Relaxed structures from a DFT study of these cases:
- an O vacancy with added H near the interface of SiO2 on 4H-SiC(11-20)
- an O vacancy near the interface of SiO2 on 4H-SiC(11-20)

They can include metastable forms and reference structures, such as a clean host or a free molecule. Learned potentials proposed many of the starting structures, and made any amorphous part.

A periodic cell (C80H5O57Si106, charge -1), relaxed in r2SCAN:
248
Lattice="10.6618 0 0 0 10.0772 0 0.455 0.5969 26.1351" pbc="T T T"
C 8.12 2.136 0.54
Si 2.833 0.173 0.634
C 2.844 2.096 0.604
C 6.445 9.537 0.637
Si 8.144 0.241 0.743
Si 4.602 5.204 0.706
C 4.567 7.095 0.65
C 10.067 7.261 0.743
Si 6.363 7.644 0.663
Si 1.044 2.664 0.792
Si 6.354 2.752 0.768
C 0.961 4.559 0.794
C 6.368 4.622 0.806
Si 9.952 5.393 0.79
C 1.117 9.548 0.787
Si 1.183 7.702 0.899
Si 9.039 2.76 2.138
Si 0.146 0.202 2.237
Si 5.477 0.171 2.17
Si 3.72 2.692 2.188
C 3.71 4.577 2.238
C 7.289 7.133 2.228
Si 3.739 7.734 2.243
Si 9.068 7.801 2.229
C 3.705 9.638 2.207
C 0.136 2.086 2.281
C 5.483 2.062 2.262
C 9.052 4.651 2.277
Si 1.937 5.192 2.292
Si 7.272 5.25 2.299
C 9.037 9.687 2.26
C 2.003 7.06 2.382
Si 2.822 0.192 3.749
C 2.812 2.085 3.746
C 8.151 2.116 3.73
C 6.378 9.642 3.739
Si 8.147 0.222 3.771
Si 1.03 2.709 3.801
Si 6.37 2.709 3.781
C 1.038 4.59 3.825
C 6.37 4.598 3.812
Si 4.599 5.225 3.777
Si 9.93 5.242 3.808
C 4.631 7.124 3.776
C 9.934 7.143 3.791
Si 1.054 7.747 3.826
Si 6.4 7.757 3.763
C 1.049 9.637 3.778
Si 0.151 0.195 5.313
Si 5.481 0.193 5.285
C 0.143 2.086 5.334
C 5.479 2.086 5.318
Si 3.701 2.709 5.292
Si 9.032 2.721 5.294
C 3.705 4.6 5.318
C 9.036 4.607 5.337
Si 1.931 5.23 5.34
Si 7.26 5.234 5.332
C 7.271 7.13 5.313
Si 3.717 7.75 5.304
Si 9.042 7.761 5.316
C 3.706 9.639 5.297
C 9.031 9.652 5.314
C 1.94 7.126 5.355
Si 2.813 0.194 6.835
Si 8.142 0.2 6.844
C 2.809 2.089 6.836
C 8.139 2.094 6.842
C 4.6 7.127 6.842
Si 6.375 7.754 6.839
C 6.366 9.643 6.835
Si 1.031 2.713 6.866
Si 6.362 2.713 6.853
C 1.038 4.601 6.876
C 6.368 4.602 6.866
Si 4.594 5.232 6.852
Si 9.925 5.237 6.863
C 9.93 7.133 6.858
Si 1.044 7.754 6.87
C 1.035 9.643 6.857
Si 5.472 0.195 8.373
Si 10.802 0.199 8.392
C 5.469 2.09 8.393
C 10.799 2.092 8.41
Si 3.692 2.712 8.375
Si 9.023 2.717 8.387
C 3.702 4.601 8.391
C 9.033 4.605 8.396
Si 1.927 5.234 8.405
Si 7.258 5.235 8.393
C 1.932 7.13 8.402
C 7.263 7.13 8.377
Si 3.707 7.751 8.372
Si 9.037 7.756 8.387
C 3.696 9.64 8.377
C 9.025 9.645 8.386
C 2.795 2.086 9.905
C 8.128 2.092 9.928
Si 6.352 2.714 9.936
C 1.038 4.603 9.946
C 6.369 4.603 9.932
Si 4.593 5.231 9.926
Si 9.925 5.236 9.925
C 4.6 7.125 9.896
C 9.932 7.131 9.922
Si 1.041 7.757 9.931
Si 6.375 7.755 9.905
C 1.02 9.649 9.935
C 6.354 9.644 9.913
Si 2.798 10.27 9.914
Si 8.131 10.274 9.919
Si 1.021 2.716 9.954
Si 3.673 2.708 11.437
C 7.287 7.131 11.427
Si 3.709 7.74 11.421
Si 5.447 10.28 11.446
C 5.45 2.095 11.479
C 10.778 2.107 11.518
Si 9.008 2.718 11.469
C 3.702 4.59 11.463
C 9.041 4.606 11.459
Si 1.935 5.236 11.481
Si 7.263 5.235 11.461
C 1.935 7.131 11.459
Si 9.057 7.761 11.457
C 3.682 9.632 11.452
C 9.011 9.649 11.456
Si 10.786 10.285 11.477
C 2.737 2.065 12.916
C 4.653 7.064 12.887
Si 6.387 7.766 12.93
C 8.089 2.075 13.003
Si 6.335 2.718 13.037
C 6.382 4.598 13.013
Si 4.601 5.187 13.008
Si 9.953 5.256 12.976
C 9.958 7.139 13.001
Si 1.075 7.77 13.009
C 0.998 9.647 13.011
C 6.307 9.658 12.973
Si 2.761 10.263 12.985
Si 8.087 10.254 12.99
Si 1.02 2.752 13.075
C 1.085 4.648 13.053
Si 3.568 2.628 14.442
Si 3.851 7.711 14.379
Si 8.975 2.755 14.461
C 9.036 4.634 14.482
Si 7.287 5.327 14.491
C 2.075 7.23 14.521
C 7.264 7.186 14.461
Si 9.022 7.724 14.526
C 3.713 9.552 14.467
C 8.989 9.581 14.471
Si 10.699 10.24 14.522
C 5.353 2.074 14.557
C 10.721 2.059 14.607
C 3.728 4.529 14.598
Si 1.994 5.353 14.604
Si 5.437 10.259 14.555
H 8.496 9.955 15.376
H 2.87 2.109 15.633
O 4.758 7.294 15.703
O 0.958 5.071 15.825
O 9.699 6.94 15.847
O 3.059 9.501 15.796
O 6.194 9.509 15.797
O 5.47 2.714 15.877
O 6.437 5.03 15.851
Si 10.012 5.329 15.927
Si 6.293 7.863 15.907
O 0.562 9.478 15.867
O 0.329 2.439 16.022
O 8.446 2.361 15.979
Si 4.993 4.309 16.01
Si 1.788 8.42 15.962
Si 9.672 2.811 16.982
O 9.6 4.438 17.228
O 6.99 7.532 17.301
O 1.668 7.578 17.315
O 4.38 4.635 17.45
O 9.651 2.071 18.379
Si 1.7 7.718 18.931
Si 7.044 7.965 18.868
Si 4.5 4.21 19.006
O 5.842 9.04 19.1
O 3.745 2.813 19.195
O 3.27 8.009 19.201
O 8.546 8.482 19.173
O 0.555 8.787 19.319
O 6.041 4.025 19.391
O 3.756 10.409 19.582
O 1.4 6.347 19.75
O 6.586 6.68 19.713
Si 4.398 8.974 19.83
O 3.772 5.28 19.947
Si 9.295 1.972 19.962
Si 9.798 8.972 20.117
Si 3.283 1.686 20.233
O 7.779 2.392 20.26
O 9.566 0.469 20.395
O 1.682 1.792 20.356
Si 6.89 3.648 20.717
O 10.164 3.023 20.827
Si 2.433 5.629 20.784
O 7.667 4.959 21.254
Si 6.882 6.389 21.294
Si 1.002 2.852 21.365
O 1.743 4.29 21.359
O 4.545 8.586 21.39
O 9.945 8.255 21.529
O 3.82 1.788 21.748
O 7.612 7.662 21.842
O 5.918 3.237 21.918
O 2.892 6.595 22.008
O 5.481 6.22 22.126
Si 4.313 7.313 22.368
Si 5.059 2.147 22.707
O 1.077 2.242 22.87
Si 8.94 8.09 22.857
O 5.943 0.847 23.014
O 8.086 9.463 23.342
H 8.847 6.734 23.483
Si 7.254 0.585 23.947
O 8.088 2 23.941
O 4.354 7.865 23.891
O 10.279 8.418 23.936
O 10.06 3.75 24.049
O 4.509 2.804 24.073
Si 0.88 3.127 24.2
O 2.241 4.03 24.368
O 7.621 4.555 24.441
Si 8.656 3.282 24.738
Si 3.661 3.654 25.13
Si 3.965 8.357 25.368
Si 10.362 9.04 25.365
O 6.497 10.507 25.422
O 4.356 5.082 25.527
Si 7.819 5.812 25.48
O 7.468 7.429 25.483
O 3.888 9.997 25.492
O 1.041 9.998 25.561
O 9.23 10.184 25.588
O 0.769 2.477 25.682
H 6.034 2.903 25.746
O 9.417 5.638 25.705
O 2.486 7.754 25.73
H 1.943 5.545 26.055

A periodic cell (C80H5O57Si106, charge -1), relaxed in r2SCAN:
248
Lattice="10.6618 0 0 0 10.0772 0 0.455 0.5969 26.1351" pbc="T T T"
C 8.115 2.116 0.516
Si 2.82 0.166 0.611
C 2.838 2.086 0.576
C 6.436 9.52 0.615
Si 8.134 0.217 0.704
Si 4.583 5.196 0.702
C 4.569 7.086 0.654
C 10.07 7.23 0.726
Si 6.359 7.626 0.653
C 1.102 9.522 0.749
Si 1.034 2.641 0.751
Si 6.345 2.729 0.757
C 0.949 4.539 0.763
C 6.35 4.602 0.801
Si 9.937 5.361 0.764
Si 1.198 7.678 0.865
Si 9.035 2.736 2.12
Si 0.141 0.181 2.212
Si 5.463 0.157 2.153
Si 3.71 2.677 2.171
C 3.699 4.561 2.23
C 7.288 7.113 2.215
Si 3.735 7.72 2.236
Si 9.065 7.779 2.217
C 3.689 9.625 2.19
C 9.03 9.666 2.223
C 5.475 2.046 2.251
C 0.135 2.066 2.253
C 9.042 4.628 2.254
Si 1.926 5.172 2.271
Si 7.263 5.23 2.291
C 1.997 7.042 2.359
Si 2.815 0.177 3.737
Si 8.142 0.204 3.748
C 2.807 2.069 3.732
C 8.147 2.097 3.712
C 6.371 9.624 3.72
Si 1.025 2.69 3.782
Si 6.364 2.691 3.772
C 1.03 4.572 3.807
C 6.363 4.581 3.803
Si 4.591 5.208 3.77
Si 9.923 5.222 3.792
C 4.625 7.109 3.768
C 9.93 7.124 3.774
Si 1.051 7.729 3.809
Si 6.394 7.74 3.754
C 1.042 9.619 3.756
Si 0.147 0.178 5.298
Si 5.478 0.177 5.277
C 0.141 2.07 5.317
C 5.476 2.07 5.309
Si 3.697 2.693 5.283
Si 9.029 2.703 5.282
C 3.7 4.584 5.31
C 9.031 4.591 5.322
Si 1.925 5.213 5.327
Si 7.255 5.218 5.325
C 1.935 7.11 5.339
C 7.266 7.115 5.304
Si 3.713 7.734 5.299
Si 9.037 7.744 5.306
C 3.701 9.623 5.286
C 9.027 9.635 5.293
Si 2.811 0.179 6.829
Si 8.14 0.184 6.833
C 2.807 2.074 6.828
C 8.138 2.079 6.83
Si 6.36 2.698 6.849
Si 4.59 5.217 6.848
C 4.596 7.112 6.837
C 9.925 7.118 6.847
Si 6.371 7.739 6.837
C 1.032 9.627 6.843
C 6.363 9.627 6.827
Si 1.029 2.698 6.854
C 1.035 4.586 6.864
C 6.365 4.587 6.86
Si 9.921 5.221 6.854
Si 1.041 7.739 6.86
C 5.47 2.076 8.391
C 10.799 2.079 8.398
Si 3.691 2.698 8.372
Si 9.023 2.703 8.38
C 3.7 4.587 8.387
C 9.031 4.591 8.387
Si 1.925 5.219 8.399
Si 7.255 5.221 8.393
C 1.929 7.116 8.393
C 7.26 7.116 8.376
Si 3.706 7.737 8.371
Si 9.035 7.742 8.382
C 3.695 9.626 8.371
C 9.024 9.631 8.375
Si 5.472 10.258 8.374
Si 10.802 10.261 8.384
C 2.798 2.073 9.902
C 8.129 2.08 9.92
Si 1.022 2.704 9.946
Si 6.352 2.701 9.941
C 1.038 4.591 9.939
C 6.368 4.59 9.933
Si 4.592 5.217 9.929
Si 9.924 5.223 9.922
C 4.599 7.111 9.897
C 9.93 7.118 9.917
Si 1.041 7.743 9.928
Si 6.375 7.741 9.913
C 1.022 9.636 9.925
C 6.355 9.632 9.916
Si 2.802 10.256 9.914
Si 8.133 10.261 9.915
Si 3.676 2.696 11.44
C 7.286 7.12 11.44
Si 3.711 7.727 11.429
C 5.453 2.082 11.487
C 10.781 2.096 11.505
Si 9.009 2.707 11.463
C 3.703 4.578 11.466
C 9.04 4.595 11.455
Si 1.935 5.226 11.48
Si 7.261 5.222 11.47
C 1.935 7.12 11.455
Si 9.057 7.75 11.46
C 3.686 9.618 11.451
C 9.015 9.638 11.451
Si 5.451 10.267 11.459
Si 10.791 10.274 11.471
C 2.747 2.055 12.919
C 4.654 7.051 12.899
C 8.089 2.064 12.994
C 1.084 4.64 13.05
C 6.38 4.586 13.022
Si 4.599 5.173 13.023
Si 9.951 5.247 12.977
C 9.958 7.13 13.002
Si 1.08 7.761 13.012
Si 6.388 7.753 12.956
C 1.007 9.637 13.002
C 6.312 9.647 12.992
Si 8.089 10.244 12.989
Si 2.775 10.252 12.99
Si 1.027 2.744 13.059
Si 6.334 2.706 13.056
Si 8.981 2.749 14.444
Si 3.86 7.699 14.398
Si 3.571 2.617 14.458
C 9.034 4.628 14.483
Si 7.276 5.308 14.514
C 2.079 7.23 14.525
C 7.263 7.168 14.496
Si 9.021 7.715 14.531
C 3.731 9.542 14.476
C 8.993 9.572 14.465
Si 10.702 10.237 14.505
C 5.36 2.062 14.595
C 10.726 2.056 14.572
C 3.723 4.518 14.611
Si 1.996 5.349 14.609
Si 5.458 10.237 14.598
H 8.506 9.951 15.371
H 2.857 2.09 15.634
O 4.758 7.274 15.728
O 0.957 5.077 15.826
O 3.068 9.505 15.796
O 6.209 9.463 15.842
O 5.437 2.708 15.918
O 6.416 5.008 15.867
Si 10.014 5.331 15.927
O 9.701 6.941 15.852
O 0.57 9.496 15.854
O 8.465 2.345 15.962
O 0.352 2.455 15.971
Si 6.299 7.812 15.977
Si 1.792 8.434 15.964
Si 4.956 4.309 16.07
Si 9.705 2.811 16.941
O 9.598 4.43 17.218
O 1.668 7.625 17.324
O 6.968 7.415 17.396
O 4.307 4.677 17.48
O 9.752 2.05 18.322
Si 1.691 7.808 18.941
Si 7.177 8.046 18.897
O 8.603 8.818 18.91
Si 4.338 4.439 19.113
O 5.852 8.937 19.083
O 3.218 8.233 19.22
O 3.779 2.941 19.32
O 0.583 8.966 19.282
O 5.939 4.4 19.451
O 4.034 0.49 19.652
O 1.327 6.479 19.724
Si 9.293 2.117 19.875
Si 4.438 9.044 19.859
O 7.753 2.559 19.972
O 3.556 5.492 19.983
Si 9.801 9.203 19.955
O 7.255 7.045 20.152
O 1.685 1.662 20.324
Si 3.302 1.753 20.27
O 9.523 0.638 20.426
Si 6.828 3.719 20.605
O 10.206 3.115 20.744
Si 2.1 5.739 21.046
O 1.973 4.074 21.246
Si 1.032 2.798 21.297
O 7.754 4.828 21.318
O 9.726 8.414 21.357
O 4.649 8.61 21.398
Si 7.224 6.319 21.598
O 3.705 1.799 21.844
O 5.886 3.154 21.765
H 0.892 5.985 21.918
O 3.07 6.589 22.138
O 5.729 6.346 22.206
Si 4.449 7.333 22.38
Si 5.013 2.178 22.672
O 8.183 6.958 22.74
O 0.978 2.191 22.825
Si 9.025 8.332 22.795
O 5.883 0.87 23.009
O 8.005 9.54 23.145
Si 7.194 0.628 23.912
O 8.072 2.001 23.928
O 4.511 7.92 23.91
O 10.17 8.292 23.95
O 10.048 3.755 24.048
O 4.59 2.899 24.053
Si 0.861 3.095 24.145
O 2.234 3.979 24.322
O 7.601 4.549 24.431
Si 8.648 3.285 24.722
Si 3.654 3.662 25.097
Si 4 8.36 25.352
Si 10.328 8.985 25.385
O 6.491 10.459 25.387
O 4.318 5.096 25.528
Si 7.784 5.794 25.483
O 7.468 7.419 25.463
O 0.995 9.959 25.521
O 3.893 10 25.48
O 9.174 10.116 25.527
O 0.762 2.449 25.641
H 6.028 2.875 25.737
O 9.392 5.655 25.668
O 2.508 7.752 25.691
H 1.928 5.529 26.024

A periodic cell (C80H5O57Si106, charge +1), relaxed in r2SCAN:
248
Lattice="10.6618 0 0 0 10.0772 0 0.455 0.5969 26.1351" pbc="T T T"
C 8.092 2.114 0.532
Si 2.803 0.159 0.615
C 2.799 2.087 0.562
C 6.412 9.528 0.609
Si 8.114 0.198 0.72
Si 4.572 5.204 0.717
C 4.551 7.088 0.651
C 10.046 7.236 0.725
Si 6.342 7.632 0.66
C 1.081 9.532 0.748
Si 1.002 2.667 0.755
Si 6.309 2.74 0.786
C 0.938 4.553 0.763
C 6.342 4.606 0.807
Si 9.925 5.369 0.778
Si 1.174 7.684 0.883
Si 0.126 0.182 2.224
Si 5.442 0.156 2.162
C 0.114 2.07 2.241
Si 3.68 2.68 2.183
Si 9.02 2.748 2.153
C 3.683 4.563 2.228
C 7.268 7.121 2.214
Si 3.718 7.724 2.248
Si 9.046 7.781 2.232
C 3.67 9.628 2.187
C 9.014 9.668 2.225
C 5.447 2.046 2.253
C 9.028 4.636 2.256
Si 1.912 5.179 2.285
Si 7.249 5.239 2.31
C 1.98 7.048 2.362
Si 2.798 0.178 3.748
C 2.788 2.071 3.732
C 8.128 2.1 3.713
C 6.354 9.628 3.718
Si 8.125 0.205 3.76
Si 1.009 2.694 3.79
Si 6.344 2.695 3.786
C 1.016 4.575 3.808
C 6.347 4.584 3.805
Si 4.575 5.212 3.782
Si 9.91 5.228 3.806
C 4.609 7.111 3.769
C 9.914 7.127 3.776
Si 1.034 7.732 3.823
Si 6.377 7.744 3.766
C 1.025 9.623 3.758
Si 0.131 0.18 5.31
Si 5.462 0.178 5.287
C 0.126 2.072 5.316
C 5.461 2.072 5.311
Si 3.682 2.696 5.293
Si 9.015 2.707 5.295
C 3.686 4.585 5.311
C 9.017 4.593 5.324
Si 1.912 5.216 5.339
Si 7.241 5.221 5.337
C 1.92 7.111 5.342
C 7.251 7.117 5.305
Si 3.698 7.736 5.31
Si 9.022 7.746 5.317
C 3.687 9.625 5.287
C 9.012 9.638 5.295
Si 2.797 0.179 6.839
Si 8.127 0.185 6.843
C 2.794 2.074 6.829
C 8.125 2.079 6.833
C 4.583 7.113 6.839
C 9.912 7.119 6.849
Si 6.358 7.74 6.845
C 1.019 9.628 6.847
C 6.35 9.628 6.828
Si 1.017 2.699 6.863
Si 6.348 2.699 6.857
C 1.022 4.587 6.867
C 6.353 4.588 6.862
Si 4.578 5.218 6.856
Si 9.909 5.223 6.863
Si 1.028 7.74 6.871
C 5.459 2.076 8.392
C 10.789 2.078 8.402
Si 3.681 2.697 8.378
Si 9.013 2.703 8.388
C 3.69 4.586 8.389
C 9.021 4.591 8.39
Si 1.915 5.219 8.407
Si 7.245 5.221 8.399
C 1.918 7.115 8.398
C 7.249 7.116 8.379
Si 3.694 7.737 8.379
Si 9.024 7.742 8.39
C 3.684 9.625 8.375
C 9.014 9.631 8.379
Si 5.46 10.258 8.38
Si 10.791 10.261 8.394
C 2.789 2.07 9.905
C 8.121 2.078 9.925
Si 6.345 2.7 9.942
C 1.029 4.589 9.944
C 6.36 4.588 9.935
Si 4.584 5.216 9.931
Si 9.916 5.222 9.927
C 4.59 7.11 9.901
C 9.922 7.117 9.921
Si 1.032 7.742 9.936
Si 6.365 7.74 9.918
C 1.013 9.634 9.933
C 6.346 9.63 9.919
Si 2.792 10.255 9.921
Si 8.123 10.26 9.922
Si 1.014 2.702 9.954
Si 3.67 2.692 11.441
C 7.28 7.117 11.445
Si 3.704 7.725 11.434
C 5.446 2.079 11.484
C 10.775 2.093 11.515
Si 9.005 2.704 11.467
C 3.697 4.574 11.466
C 9.035 4.592 11.46
Si 1.93 5.222 11.483
Si 7.258 5.22 11.47
C 1.929 7.116 11.463
Si 9.05 7.748 11.464
C 3.679 9.615 11.459
C 9.008 9.635 11.457
Si 5.444 10.264 11.461
Si 10.783 10.271 11.481
C 2.738 2.047 12.921
C 4.65 7.048 12.906
C 8.086 2.06 12.999
Si 6.332 2.7 13.044
C 6.38 4.583 13.026
Si 4.599 5.172 13.012
Si 9.951 5.244 12.977
C 9.954 7.127 13.008
Si 1.073 7.756 13.017
Si 6.385 7.752 12.959
C 1 9.633 13.018
C 6.307 9.642 12.994
Si 2.767 10.245 12.997
Si 8.085 10.24 12.993
Si 1.02 2.737 13.069
C 1.082 4.634 13.057
Si 3.568 2.605 14.448
Si 8.975 2.743 14.448
Si 3.859 7.692 14.406
C 9.038 4.623 14.487
Si 7.289 5.313 14.504
C 2.076 7.219 14.538
C 7.263 7.173 14.507
Si 9.022 7.717 14.535
C 3.724 9.534 14.488
C 8.989 9.572 14.475
Si 10.699 10.229 14.523
C 10.72 2.049 14.595
C 5.358 2.051 14.574
C 3.725 4.511 14.601
Si 1.992 5.339 14.608
Si 5.451 10.233 14.59
H 8.495 9.949 15.379
H 2.87 2.091 15.642
O 4.759 7.272 15.745
O 0.962 5.07 15.839
O 3.061 9.492 15.816
O 6.201 9.476 15.848
O 5.475 2.707 15.888
O 6.439 5.023 15.872
Si 10.016 5.329 15.923
O 9.702 6.939 15.863
O 0.56 9.476 15.879
O 0.339 2.444 16.005
O 8.448 2.353 15.974
Si 4.992 4.298 15.994
Si 6.296 7.828 15.977
Si 1.786 8.42 15.963
Si 9.682 2.823 16.944
O 9.601 4.441 17.232
O 4.375 4.621 17.446
O 6.943 7.494 17.439
O 1.678 7.614 17.354
O 9.68 2.084 18.352
Si 1.759 7.781 18.948
Si 7.184 8.13 18.917
Si 4.592 4.249 18.988
O 8.631 8.879 18.975
O 3.349 7.969 19.235
O 5.878 9.066 19.169
O 4.166 2.726 19.253
O 6.149 4.38 19.396
O 0.671 8.917 19.369
O 3.655 10.374 19.637
O 1.408 6.464 19.841
Si 9.314 2.103 19.913
O 3.707 5.191 19.934
Si 4.421 8.997 19.86
Si 9.866 9.206 19.993
Si 3.361 1.736 20.208
O 1.782 2.092 20.174
O 7.769 2.448 20.185
O 7.232 7.087 20.155
O 9.724 0.662 20.469
Si 6.896 3.709 20.664
O 10.168 3.195 20.763
Si 2.462 5.699 20.81
Si 1.023 2.994 21.258
O 7.792 4.859 21.365
O 9.748 8.396 21.382
O 4.623 8.643 21.425
O 1.674 4.45 21.479
Si 7.208 6.354 21.591
O 3.74 1.798 21.78
O 5.83 3.275 21.778
O 3.05 6.601 22.024
O 5.694 6.354 22.174
Si 4.438 7.361 22.389
Si 5.021 2.21 22.657
O 1.015 2.285 22.746
O 8.161 6.978 22.747
Si 9.018 8.349 22.81
O 5.935 0.931 22.963
H 9.74 4.219 23.095
O 8.005 9.565 23.122
Si 7.207 0.642 23.914
O 8.121 2.014 23.919
O 10.027 3.808 23.934
O 4.43 7.885 23.914
O 4.554 2.873 24.044
O 10.159 8.29 23.961
Si 0.956 3.122 24.105
O 2.275 4.024 24.295
O 7.619 4.554 24.424
Si 8.559 3.257 24.834
Si 3.679 3.662 25.126
Si 3.966 8.358 25.375
Si 10.31 8.997 25.4
O 6.484 10.493 25.372
O 4.339 5.097 25.52
Si 7.78 5.803 25.51
O 7.469 7.421 25.465
O 0.956 10.002 25.521
O 3.876 9.998 25.472
O 9.14 10.12 25.516
O 0.661 2.568 25.581
H 6.029 2.902 25.729
O 9.398 5.617 25.659
O 2.468 7.763 25.69
H 1.926 5.55 26.032

A periodic cell (C80H5O57Si106, net moment 1 μB), relaxed in r2SCAN:
248
Lattice="10.6618 0 0 0 10.0772 0 0.455 0.5969 26.1351" pbc="T T T"
C 8.103 2.113 0.508
Si 2.804 0.155 0.607
C 2.824 2.077 0.572
C 4.551 7.077 0.646
Si 6.343 7.623 0.648
C 6.419 9.518 0.601
Si 8.119 0.211 0.699
Si 4.571 5.188 0.706
C 10.05 7.221 0.726
C 1.086 9.513 0.742
Si 1.02 2.633 0.756
Si 6.33 2.724 0.754
C 0.933 4.529 0.764
C 6.337 4.595 0.801
Si 9.921 5.351 0.77
Si 1.175 7.668 0.874
Si 5.448 0.149 2.148
Si 9.021 2.729 2.123
Si 0.126 0.171 2.21
C 5.462 2.037 2.244
C 0.12 2.055 2.249
Si 3.697 2.668 2.172
C 3.685 4.552 2.226
C 7.27 7.107 2.207
Si 3.719 7.712 2.237
Si 9.046 7.77 2.22
C 3.674 9.616 2.182
C 9.014 9.658 2.215
C 9.027 4.62 2.254
Si 1.911 5.162 2.274
Si 7.249 5.223 2.293
C 1.982 7.032 2.358
Si 2.801 0.166 3.735
Si 8.128 0.194 3.746
C 2.794 2.058 3.727
C 8.134 2.087 3.707
C 6.357 9.615 3.712
Si 1.012 2.679 3.782
Si 6.351 2.681 3.77
C 1.017 4.561 3.805
C 6.349 4.571 3.799
Si 4.578 5.198 3.769
Si 9.91 5.212 3.793
C 4.611 7.098 3.763
C 9.915 7.114 3.77
Si 1.036 7.718 3.811
Si 6.379 7.731 3.752
C 1.028 9.608 3.751
Si 0.134 0.166 5.297
Si 5.465 0.165 5.273
C 0.129 2.057 5.314
C 5.464 2.058 5.303
Si 3.685 2.681 5.281
Si 9.017 2.692 5.28
C 3.688 4.572 5.305
C 9.019 4.579 5.319
Si 1.913 5.201 5.327
Si 7.243 5.206 5.323
C 1.922 7.097 5.336
C 7.253 7.103 5.298
Si 3.7 7.722 5.297
Si 9.024 7.732 5.304
C 3.689 9.611 5.28
C 9.014 9.623 5.288
Si 2.8 0.165 6.826
Si 8.129 0.171 6.83
C 2.796 2.06 6.823
C 8.127 2.065 6.826
Si 6.35 2.685 6.844
Si 4.579 5.203 6.844
C 4.585 7.099 6.832
C 9.914 7.104 6.843
Si 6.36 7.726 6.833
C 1.021 9.614 6.839
C 6.352 9.614 6.821
Si 1.018 2.684 6.852
C 1.024 4.573 6.861
C 6.354 4.574 6.855
Si 9.911 5.208 6.851
Si 1.029 7.725 6.859
C 5.46 2.061 8.384
C 10.79 2.063 8.396
Si 3.682 2.683 8.367
Si 9.014 2.688 8.376
C 3.691 4.572 8.381
C 9.022 4.576 8.383
Si 1.916 5.204 8.395
Si 7.246 5.206 8.387
C 1.919 7.101 8.39
C 7.25 7.101 8.371
Si 3.696 7.722 8.367
Si 9.025 7.727 8.378
C 3.685 9.611 8.368
C 9.014 9.616 8.371
Si 5.462 10.243 8.368
Si 10.792 10.246 8.382
C 2.789 2.055 9.897
C 8.121 2.063 9.916
Si 1.014 2.687 9.943
Si 6.345 2.684 9.93
C 1.03 4.574 9.936
C 6.361 4.573 9.927
Si 4.584 5.201 9.919
Si 9.916 5.206 9.916
C 4.591 7.095 9.893
C 9.922 7.102 9.913
Si 1.032 7.727 9.925
Si 6.366 7.725 9.907
C 1.013 9.619 9.925
C 6.346 9.615 9.91
Si 2.792 10.24 9.91
Si 8.124 10.245 9.911
Si 3.669 2.676 11.43
C 7.279 7.102 11.436
Si 3.704 7.71 11.424
C 3.678 9.6 11.45
C 9.007 9.619 11.448
C 5.446 2.064 11.476
C 10.774 2.078 11.506
Si 9.004 2.688 11.456
C 3.696 4.559 11.456
C 9.035 4.577 11.45
Si 1.93 5.207 11.473
Si 7.257 5.204 11.459
C 1.929 7.101 11.455
Si 9.05 7.732 11.453
Si 5.443 10.248 11.45
Si 10.783 10.255 11.47
C 2.736 2.032 12.911
C 4.649 7.033 12.897
Si 6.383 7.736 12.95
C 8.085 2.045 12.99
Si 6.331 2.685 13.035
C 1.081 4.619 13.046
C 6.378 4.568 13.015
Si 4.597 5.156 13.002
Si 9.95 5.228 12.967
C 9.953 7.111 12.999
Si 1.073 7.74 13.008
C 0.998 9.617 13.007
C 6.305 9.627 12.984
Si 2.765 10.229 12.987
Si 8.084 10.224 12.983
Si 1.019 2.722 13.06
Si 3.567 2.59 14.438
Si 8.973 2.728 14.439
Si 3.857 7.676 14.397
C 9.036 4.607 14.476
Si 7.286 5.297 14.495
C 2.074 7.203 14.53
C 7.261 7.157 14.498
Si 9.02 7.699 14.526
C 3.72 9.518 14.479
C 8.987 9.555 14.465
Si 10.697 10.214 14.511
C 5.356 2.035 14.564
C 10.718 2.033 14.585
C 3.724 4.494 14.588
Si 1.991 5.322 14.598
Si 5.449 10.217 14.579
H 8.495 9.932 15.369
H 2.867 2.076 15.63
O 4.757 7.256 15.733
O 0.959 5.05 15.826
O 3.059 9.473 15.806
O 6.199 9.46 15.835
O 5.468 2.689 15.879
O 6.434 5.002 15.859
Si 10.014 5.309 15.915
O 9.7 6.92 15.851
O 0.559 9.461 15.865
O 8.445 2.336 15.96
O 0.333 2.426 15.995
Si 4.986 4.281 15.989
Si 6.294 7.812 15.971
Si 1.782 8.402 15.96
Si 9.677 2.799 16.942
O 9.596 4.42 17.219
O 1.658 7.597 17.345
O 4.353 4.613 17.426
O 6.94 7.473 17.425
O 9.67 2.055 18.341
Si 1.731 7.783 18.946
Si 7.165 8.111 18.912
Si 4.551 4.27 18.984
O 8.61 8.861 18.966
O 5.859 9.049 19.135
O 3.31 8.023 19.213
O 3.998 2.802 19.278
O 0.632 8.911 19.346
O 6.119 4.31 19.351
O 3.713 10.421 19.617
O 1.398 6.463 19.833
Si 4.411 9.012 19.849
Si 9.31 2.1 19.912
O 3.748 5.31 19.897
Si 9.835 9.197 19.995
O 7.194 7.073 20.145
Si 3.298 1.735 20.238
O 1.707 1.983 20.238
O 7.758 2.435 20.155
O 9.687 0.648 20.466
Si 6.874 3.685 20.642
O 10.164 3.196 20.73
Si 2.464 5.694 20.793
Si 0.989 2.968 21.301
O 7.744 4.852 21.322
O 1.745 4.39 21.399
O 9.723 8.381 21.378
O 4.612 8.632 21.405
Si 7.176 6.336 21.585
O 5.801 3.242 21.744
O 3.714 1.779 21.796
O 3.019 6.603 22.02
O 5.658 6.337 22.16
H 1.837 9.484 22.315
Si 4.415 7.354 22.379
Si 4.999 2.201 22.66
O 8.11 6.988 22.733
O 1.012 2.286 22.781
Si 8.988 8.34 22.809
O 5.903 0.916 22.971
O 7.994 9.57 23.118
Si 7.194 0.655 23.908
O 8.079 2.02 23.914
O 4.419 7.884 23.901
O 4.538 2.892 24.032
O 10.043 3.768 24.037
O 10.135 8.269 23.956
Si 0.859 3.124 24.154
O 2.225 4.013 24.329
O 7.593 4.556 24.422
Si 8.645 3.297 24.733
Si 3.64 3.662 25.112
Si 3.965 8.346 25.368
Si 10.305 8.974 25.394
O 6.477 10.466 25.367
O 4.318 5.092 25.519
Si 7.768 5.791 25.49
O 7.45 7.415 25.452
O 0.972 9.95 25.513
O 3.873 9.986 25.468
O 9.152 10.11 25.513
O 0.76 2.445 25.626
H 6.015 2.879 25.727
O 9.378 5.648 25.667
O 2.476 7.738 25.691
H 1.915 5.523 26.029
